Relaxed surfaces of ZnNi2Ge3 (R3m)

Miller indices refer to the conventional cell with roughly a = 3.9 Å, c = 19.6 Å. A slab's termination, or an adsorbate's site, needn't be the most stable one. Unless it was free, the lattice is the bulk crystal's, which may come from another functional.

A (0001) slab (6 Ge, 4 Ni and 2 Zn atoms), relaxed in RPBE with the first 8 atoms held:
12
Lattice="4.0591 0 0 -2.0296 3.5153 0 0 0 25.6038" pbc="T T F"
Ge 0 0 5.823
Ni 2.03 1.172 6.452
Zn 0 2.344 7.34
Ge 2.03 1.172 8.903
Ni 0 2.344 9.906
Ge 0 0 10.669
Ge 0 2.344 12.435
Ni 0 0 13.111
Zn 2.03 1.172 14.02
Ge 0 0 15.62
Ni 2.03 1.172 16.524
Ge 0 2.344 17.268

A (0001) slab with CO added as an adsorbate (1 C, 18 Ge, 12 Ni, 1 O and 6 Zn atoms), relaxed in RPBE with the first 24 atoms held:
38
Lattice="0 7.0306 0 -6.0887 3.5153 0 0 0 25.6038" pbc="T T F"
Ge -4.059 2.344 5.819
Ge 0 2.344 5.819
Ge -2.03 5.859 5.819
Ni -2.03 1.172 6.554
Ni -4.059 4.687 6.554
Ni 0 4.687 6.554
Ge 0 0 7.472
Ge -2.03 3.515 7.472
Ge -4.059 7.031 7.472
Zn -2.03 1.172 9.046
Zn -4.059 4.687 9.046
Zn 0 4.687 9.046
Ni 0 0 9.993
Ni -2.03 3.515 9.993
Ni -4.059 7.031 9.993
Ge -4.059 2.344 10.669
Ge 0 2.344 10.669
Ge -2.03 5.859 10.669
Ge 0 0 12.435
Ge -2.03 3.515 12.435
Ge -4.059 7.031 12.435
Ni -4.059 2.344 13.198
Ni 0 2.344 13.198
Ni -2.03 5.859 13.198
Ge -2.03 1.172 14.188
Ge -4.059 4.687 14.23
Ge 0 4.687 14.188
Zn -4.059 2.469 15.777
Zn -5.979 5.796 15.777
Zn -2.139 5.796 15.777
Ni -2.029 1.172 16.61
Ni 0 4.687 16.61
Ge -1.927 3.456 17.215
Ni -4.058 4.686 17.204
Ge -0.102 6.971 17.215
Ge -4.059 7.148 17.215
C -4.059 4.686 18.974
O -4.058 4.685 20.134

A (0001) slab with CO added as an adsorbate (1 C, 18 Ge, 12 Ni, 1 O and 6 Zn atoms), relaxed in RPBE with the first 24 atoms held:
38
Lattice="0 7.0306 0 -6.0887 3.5153 0 0 0 25.6038" pbc="T T F"
Ge 0 0 5.823
Ge -2.03 3.515 5.823
Ge -4.059 7.031 5.823
Ni -2.03 1.172 6.452
Ni -4.059 4.687 6.452
Ni 0 4.687 6.452
Zn -4.059 2.344 7.34
Zn 0 2.344 7.34
Zn -2.03 5.859 7.34
Ge -2.03 1.172 8.903
Ge -4.059 4.687 8.903
Ge 0 4.687 8.903
Ni -4.059 2.344 9.906
Ni 0 2.344 9.906
Ni -2.03 5.859 9.906
Ge 0 0 10.669
Ge -2.03 3.515 10.669
Ge -4.059 7.031 10.669
Ge -4.059 2.344 12.435
Ge 0 2.344 12.435
Ge -2.03 5.859 12.435
Ni 0 0 13.111
Ni -2.03 3.515 13.111
Ni -4.059 7.031 13.111
Zn -4.059 4.687 14.01
Zn 0 4.687 14.01
Zn -2.029 1.172 14.11
Ge -0.065 0.037 15.594
Ge -2.029 3.44 15.595
Ge -3.993 7.067 15.595
Ni -4.059 4.686 16.485
Ni -6.088 8.202 16.485
Ni -2.029 1.171 16.822
Ge -4.204 2.426 17.26
Ge -2.029 5.69 17.26
Ge -5.943 5.942 17.26
C -2.029 1.172 18.612
O -2.029 1.173 19.775

A (0001) slab (18 Ge, 12 Ni and 6 Zn atoms), relaxed in RPBE with the first 24 atoms held:
36
Lattice="0 7.0306 0 -6.0887 3.5153 0 0 0 25.6038" pbc="T T F"
Ge -4.059 2.344 5.819
Ge 0 2.344 5.819
Ge -2.03 5.859 5.819
Ni -2.03 1.172 6.554
Ni -4.059 4.687 6.554
Ni 0 4.687 6.554
Ge 0 0 7.472
Ge -2.03 3.515 7.472
Ge -4.059 7.031 7.472
Zn -2.03 1.172 9.046
Zn -4.059 4.687 9.046
Zn 0 4.687 9.046
Ni 0 0 9.993
Ni -2.03 3.515 9.993
Ni -4.059 7.031 9.993
Ge -4.059 2.344 10.669
Ge 0 2.344 10.669
Ge -2.03 5.859 10.669
Ge 0 0 12.435
Ge -2.03 3.515 12.435
Ge -4.059 7.031 12.435
Ni -4.059 2.344 13.198
Ni 0 2.344 13.198
Ni -2.03 5.859 13.198
Ge -2.03 1.172 14.233
Ge -4.059 4.687 14.234
Ge 0 4.687 14.233
Zn -4.059 2.344 15.767
Zn 0 2.343 15.767
Zn -2.03 5.859 15.767
Ni -2.03 1.172 16.672
Ni -4.059 4.687 16.673
Ni 0 4.687 16.672
Ge 0 0 17.313
Ge -2.029 3.515 17.313
Ge -4.059 7.031 17.313
